Relaxed crystal structures

Ga2Sn2O3 (P63/mmc), relaxed in r2SCAN+rVV10:
{"group": "P6_3/mmc", "cell": {"a": 3.057, "c": 27.181}, "sites": [["Ga", "4f", "1/3", "2/3", 0.6984], ["Sn", "4e", 0, 0, 0.0548], ["O", "2c", "1/3", "2/3", 0.25], ["O", "4e", 0, 0, 0.1724]]}

Ga2Sn2O3 (P2/m), relaxed in r2SCAN+rVV10:
{"group": "P2/m", "cell": {"a": 5.814, "b": 2.985, "c": 13.297, "beta": 95.37}, "sites": [["Ga", "2m", 0.2214, 0, 0.3661], ["Ga", "2n", 0.2696, 0.5, 0.5912], ["Sn", "2m", 0.1461, 0, 0.1039], ["Sn", "2m", 0.3536, 0, 0.8926], ["O", "2m", 0.2525, 0, 0.5104], ["O", "2n", 0.0006, 0.5, 0.3452], ["O", "2n", 0.4331, 0.5, 0.3449]]}

Ga2Sn2O3 (Cmm2), relaxed in r2SCAN+rVV10:
{"group": "Cmm2", "cell": {"a": 6.577, "b": 7.857, "c": 4.49}, "sites": [["Sn", "4d", 0.2449, 0, 0.22], ["Ga", "4e", 0, 0.2992, 0.6859], ["O", "2b", 0, 0.5, -0.0631], ["O", "4c", 0.25, 0.25, -0.0753]]}

Ga2Sn2O3 (P21/m), relaxed in r2SCAN+rVV10:
{"group": "P2_1/m", "cell": {"a": 5.859, "b": 3.067, "c": 12.215, "beta": 97.11}, "sites": [["Ga", "2e", 0.1556, 0.25, 0.0925], ["Ga", "2e", 0.3426, 0.25, 0.8542], ["Sn", "2e", 0.2071, 0.25, 0.3397], ["Sn", "2e", 0.7265, 0.25, 0.4133], ["O", "2e", 0.0802, 0.25, 0.9258], ["O", "2e", 0.6404, 0.25, 0.9217], ["O", "2e", 0.6857, 0.25, 0.2281]]}

Ga2Sn2O3 (P-1), relaxed in r2SCAN+rVV10:
{"group": "P-1", "cell": {"a": 3.056, "b": 5.811, "c": 60.346, "alpha": 88.7, "beta": 86.63, "gamma": 89.95}, "sites": [["Ga", "2i", 0.9794, 0.7454, 0.0179], ["Ga", "2i", 0.4639, 0.2269, 0.0311], ["Ga", "2i", 0.3659, 0.4703, 0.1157], ["Ga", "2i", 0.8506, 0.9531, 0.1288], ["Ga", "2i", 0.4072, 0.9791, 0.0799], ["Ga", "2i", 0.9227, 0.4979, 0.0668], ["Ga", "2i", 0.752, 0.1926, 0.2143], ["Ga", "2i", 0.2376, 0.6913, 0.2254], ["Ga", "2i", 0.7942, 0.7021, 0.1771], ["Ga", "2i", 0.3089, 0.2205, 0.1648], ["O", "2i", 0.9626, 0.0192, 0.0324], ["O", "2i", 0.9608, 0.467, 0.0338], ["O", "2i", 0.5009, 0.2573, 0.9991], ["O", "2i", 0.3491, 0.744, 0.1303], ["O", "2i", 0.3474, 0.1911, 0.1316], ["O", "2i", 0.8875, 0.9817, 0.0969], ["O", "2i", 0.424, 0.7054, 0.0654], ["O", "2i", 0.4258, 0.2578, 0.064], ["O", "2i", 0.8857, 0.4677, 0.0987], ["O", "2i", 0.7352, 0.4734, 0.2285], ["O", "2i", 0.7335, 0.9093, 0.2296], ["O", "2i", 0.2747, 0.7046, 0.1939], ["O", "2i", 0.8108, 0.4272, 0.163], ["O", "2i", 0.8124, 0.983, 0.1618], ["O", "2i", 0.272, 0.1936, 0.197], ["Sn", "2i", 0.3452, 0.5462, 0.2787], ["Sn", "2i", 0.5521, 0.0461, 0.2796], ["Sn", "2i", 1.0959, 0.5387, 0.3274], ["Sn", "2i", 0.8169, 0.039, 0.3277], ["Sn", "2i", 0.2539, 0.5285, 0.3769], ["Sn", "2i", 0.5303, 0.0283, 0.3773], ["Sn", "2i", 0.9846, 0.5174, 0.4259], ["Sn", "2i", 0.6907, 0.0174, 0.4262], ["Sn", "2i", 0.1379, 0.5057, 0.4756], ["Sn", "2i", 0.4222, 0.0059, 0.4754]]}

Ga2Sn2O3 (P-3), relaxed in r2SCAN+rVV10:
{"group": "P-3", "cell": {"a": 4.924, "c": 59.93}, "sites": [["Ga", "2c", 0, 0, 0.0328], ["Ga", "2c", 0, 0, 0.0801], ["Ga", "2c", 0, 0, 0.1483], ["Ga", "2d", "2/3", "1/3", 0.0424], ["Ga", "2d", "2/3", "1/3", 0.1079], ["Ga", "2d", "2/3", "1/3", 0.1539], ["Ga", "2d", "1/3", "2/3", 0.0048], ["Ga", "2d", "1/3", "2/3", 0.0702], ["Ga", "2d", "1/3", "2/3", 0.1172], ["Ga", "2d", "1/3", "2/3", 0.1739], ["O", "6g", 0.3627, 0.3334, 0.0188], ["O", "6g", 0.3037, 0.0002, 0.0563], ["O", "6g", 0.0286, 0.6651, 0.0938], ["O", "6g", 0.9748, 0.3305, 0.1316], ["O", "6g", 0.6977, 0.0172, 0.1693], ["Sn", "2d", "1/3", "2/3", 0.2214], ["Sn", "2d", "2/3", "1/3", 0.2323], ["Sn", "2d", "2/3", "1/3", 0.2804], ["Sn", "2c", 0, 0, 0.2936], ["Sn", "2c", 0, 0, 0.3413], ["Sn", "2d", "1/3", "2/3", 0.3545], ["Sn", "2d", "1/3", "2/3", 0.4021], ["Sn", "2d", "2/3", "1/3", 0.4154], ["Sn", "2d", "2/3", "1/3", 0.463], ["Sn", "2c", 0, 0, 0.4762]]}

Ga2Sn2O3 (P1), relaxed in r2SCAN+rVV10:
{"group": "P1", "cell": {"a": 3.062, "b": 5.822, "c": 65.811, "alpha": 89.37, "beta": 89.94, "gamma": 89.98}, "sites": [["Ga", "1a", 0.0036, 0.7471, 0.0163], ["Ga", "1a", 0.5033, 0.2296, 0.0283], ["Ga", "1a", 0.5017, 0.4833, 0.1056], ["Ga", "1a", 0.0014, 0.966, 0.1176], ["Ga", "1a", 0.5023, 0.988, 0.0729], ["Ga", "1a", 0.0026, 0.5051, 0.0609], ["Ga", "1a", -0.0001, 0.2194, 0.195], ["Ga", "1a", 0.4994, 0.7042, 0.2067], ["Ga", "1a", 0.0004, 0.724, 0.1621], ["Ga", "1a", 0.5008, 0.2411, 0.1502], ["Ga", "1a", 0.503, 0.4574, 0.2509], ["Ga", "1a", -0.0018, 0.972, 0.24], ["Ga", "1a", 1.0042, 0.2518, 0.9836], ["Ga", "1a", 0.5045, 0.7688, 0.9716], ["Ga", "1a", 0.5061, 0.5154, 0.8942], ["Ga", "1a", 1.0064, 0.0311, 0.8824], ["Ga", "1a", 0.5055, 0.011, 0.9271], ["Ga", "1a", 1.0052, 0.4935, 0.939], ["Ga", "1a", 1.0075, 0.7814, 0.8043], ["Ga", "1a", 0.5092, 0.2808, 0.7941], ["Ga", "1a", 1.0076, 0.2765, 0.8383], ["Ga", "1a", 0.507, 0.7592, 0.8495], ["O", "1a", 0.0033, 0.0225, 0.0296], ["O", "1a", 0.0032, 0.4703, 0.0308], ["O", "1a", 0.5039, 0.2565, 0.9991], ["O", "1a", 0.5014, 0.7588, 0.1189], ["O", "1a", 0.5014, 0.2065, 0.1201], ["O", "1a", 0.002, 0.9927, 0.0884], ["O", "1a", 0.5026, 0.7121, 0.0598], ["O", "1a", 0.5027, 0.2648, 0.0584], ["O", "1a", 0.002, 0.4784, 0.0901], ["O", "1a", -0.0006, 0.495, 0.2083], ["O", "1a", -0.0004, 0.9422, 0.2095], ["O", "1a", 0.5001, 0.7285, 0.1776], ["O", "1a", 0.0007, 0.4479, 0.149], ["O", "1a", 0.0008, 0.001, 0.1477], ["O", "1a", 0.5002, 0.2148, 0.1795], ["O", "1a", 0.4987, 0.1772, 0.2385], ["O", "1a", 0.4993, 0.738, 0.237], ["O", "1a", 0.0028, 0.4659, 0.2659], ["O", "1a", 1.0045, 0.9758, 0.9705], ["O", "1a", 1.0046, 0.5286, 0.9692], ["O", "1a", 0.5039, 0.7422, 0.0008], ["O", "1a", 0.5063, 0.2394, 0.8811], ["O", "1a", 0.5064, 0.7929, 0.8799], ["O", "1a", 1.0058, 0.0063, 0.9116], ["O", "1a", 0.5052, 0.2865, 0.9403], ["O", "1a", 0.5051, 0.734, 0.9415], ["O", "1a", 1.0058, 0.52, 0.9098], ["O", "1a", 1.0081, 0.4986, 0.7915], ["O", "1a", 1.0084, 0.0627, 0.7904], ["O", "1a", 0.5079, 0.272, 0.823], ["O", "1a", 1.0071, 0.553, 0.8512], ["O", "1a", 1.007, 0.9972, 0.8523], ["O", "1a", 0.5072, 0.7824, 0.8201], ["Sn", "1a", 0.9775, 0.9527, 0.288], ["Sn", "1a", 0.0297, 0.4511, 0.2998], ["Sn", "1a", 0.8079, 0.9478, 0.3361], ["Sn", "1a", 0.5848, 0.447, 0.3437], ["Sn", "1a", 1.0439, 0.9418, 0.3826], ["Sn", "1a", 0.3044, 0.4411, 0.3873], ["Sn", "1a", 0.8253, 0.9354, 0.4289], ["Sn", "1a", 0.5594, 0.435, 0.4319], ["Sn", "1a", 1.0373, 0.9295, 0.4745], ["Sn", "1a", 0.3232, 0.4293, 0.4762], ["Sn", "1a", 0.8249, 0.9239, 0.5199], ["Sn", "1a", 0.5414, 0.4237, 0.5211], ["Sn", "1a", 1.0339, 0.9186, 0.565], ["Sn", "1a", 0.3209, 0.4186, 0.5657], ["Sn", "1a", 0.8209, 0.9131, 0.6101], ["Sn", "1a", 0.5325, 0.4129, 0.6112], ["Sn", "1a", 0.0404, 0.9081, 0.6548], ["Sn", "1a", 0.3158, 0.4077, 0.6559], ["Sn", "1a", 0.8055, 0.9024, 0.7002], ["Sn", "1a", 0.5341, 0.4027, 0.7012], ["Sn", "1a", 0.16, 0.9018, 0.7438], ["Sn", "1a", 0.3576, 0.4017, 0.7459]]}

Ga2Sn2O3 (C2/m), relaxed in r2SCAN+rVV10:
{"group": "C2/m", "cell": {"a": 122.568, "b": 3.028, "c": 5.792, "beta": 91.42}, "sites": [["Ga", "4i", 0.283, 0.5, 0.6413], ["Ga", "4i", 0.2896, 0, 0.13], ["Ga", "4i", 0.2654, 0.5, 0.1331], ["Ga", "4i", 0.2588, 0, 0.6445], ["Ga", "4i", 0.3315, 0, 0.4155], ["Ga", "4i", 0.338, 0.5, 0.9052], ["Ga", "4i", 0.3138, 0, 0.9073], ["Ga", "4i", 0.3073, 0.5, 0.4187], ["Ga", "4i", 0.3622, 0.5, 0.6803], ["Ga", "4i", 0.3558, 0, 0.1902], ["O", "4i", 0.2902, 0.5, 0.9215], ["O", "4i", 0.291, 0.5, 0.3717], ["O", "4i", 0.2739, 0, 0.1443], ["O", "4i", 0.2582, 0.5, 0.8529], ["O", "4i", 0.2575, 0.5, 0.4027], ["O", "4i", 0.2746, 0, 0.6301], ["O", "4i", 0.3387, 0, 0.6961], ["O", "4i", 0.3394, 0, 0.146], ["O", "4i", 0.3223, 0.5, 0.9187], ["O", "4i", 0.3066, 0, 0.627], ["O", "4i", 0.3059, 0, 0.1771], ["O", "4i", 0.323, 0.5, 0.4044], ["O", "4i", 0.355, 0.5, 0.3982], ["O", "4i", 0.3543, 0.5, 0.9515], ["O", "4i", 0.3705, 0, 0.6948], ["Sn", "4i", 0.3803, 0, 0.1837], ["Sn", "4i", 0.3892, 0, 0.6864], ["Sn", "4i", 0.4055, 0, 0.1938], ["Sn", "4i", 0.4154, 0, 0.6993], ["Sn", "4i", 0.4311, 0, 0.2098], ["Sn", "4i", 0.4411, 0, 0.7149], ["Sn", "4i", 0.4566, 0, 0.2247], ["Sn", "4i", 0.4666, 0, 0.73], ["Sn", "4i", 0.4821, 0, 0.2393], ["Sn", "4i", 0.4924, 0, 0.7451]]}

Ga2Sn2O3 (P-3), relaxed in r2SCAN+rVV10:
{"group": "P-3", "cell": {"a": 4.949, "c": 56.528}, "sites": [["Ga", "2c", 0, 0, 0.0345], ["Ga", "2c", 0, 0, 0.0846], ["Ga", "2c", 0, 0, 0.1548], ["Ga", "2d", "2/3", "1/3", 0.0448], ["Ga", "2d", "2/3", "1/3", 0.1137], ["Ga", "2d", "2/3", "1/3", 0.163], ["Ga", "2d", "1/3", "2/3", 0.0052], ["Ga", "2d", "1/3", "2/3", 0.0741], ["Ga", "2d", "1/3", "2/3", 0.1242], ["Ga", "2d", "1/3", "2/3", 0.1909], ["O", "6g", 0.3629, 0.3333, 0.0198], ["O", "6g", 0.3037, 0.0001, 0.0595], ["O", "6g", 0.0295, 0.6662, 0.0991], ["O", "6g", 0.9719, 0.3318, 0.1389], ["O", "6g", 0.6966, 0.0085, 0.1787], ["Sn", "2c", 0, 0, 0.2122], ["Sn", "2d", "1/3", "2/3", 0.2385], ["Sn", "2d", "2/3", "1/3", 0.251], ["Sn", "2d", "2/3", "1/3", 0.302], ["Sn", "2d", "1/3", "2/3", 0.3149], ["Sn", "2d", "1/3", "2/3", 0.3653], ["Sn", "2c", 0, 0, 0.3788], ["Sn", "2c", 0, 0, 0.4292], ["Sn", "2d", "2/3", "1/3", 0.4427], ["Sn", "2d", "2/3", "1/3", 0.4932]]}

Ga2Sn2O3 (P2/m), relaxed in r2SCAN+rVV10:
{"group": "P2/m", "cell": {"a": 5.74, "b": 3.003, "c": 38.612, "beta": 94.24}, "sites": [["Ga", "2m", 0.0624, 0, 0.1265], ["Ga", "2m", 0.2616, 0, 0.0493], ["Ga", "2m", 0.4084, 0, 0.8148], ["Ga", "2n", 0.1017, 0.5, 0.2028], ["Ga", "2n", 0.2364, 0.5, 0.9719], ["Ga", "2n", 0.4334, 0.5, 0.8933], ["Sn", "2m", 0.1557, 0, 0.3107], ["Sn", "2m", 0.1962, 0, 0.391], ["Sn", "2m", 0.2377, 0, 0.4754], ["Sn", "2m", 0.2779, 0, 0.5561], ["Sn", "2m", 0.3188, 0, 0.6391], ["Sn", "2m", 0.3586, 0, 0.7179], ["O", "2m", 0.1142, 0, 0.7911], ["O", "2m", 0.3231, 0, 0.2094], ["O", "2m", 0.2562, 0, 0.9991], ["O", "2m", 0.2258, 0, 0.8964], ["O", "2m", 0.3257, 0, 0.1017], ["O", "2n", 0.0811, 0.5, 0.1535], ["O", "2n", 0.0511, 0.5, 0.0518], ["O", "2n", 0.503, 0.5, 0.0539], ["O", "2n", 0.4243, 0.5, 0.8426]]}
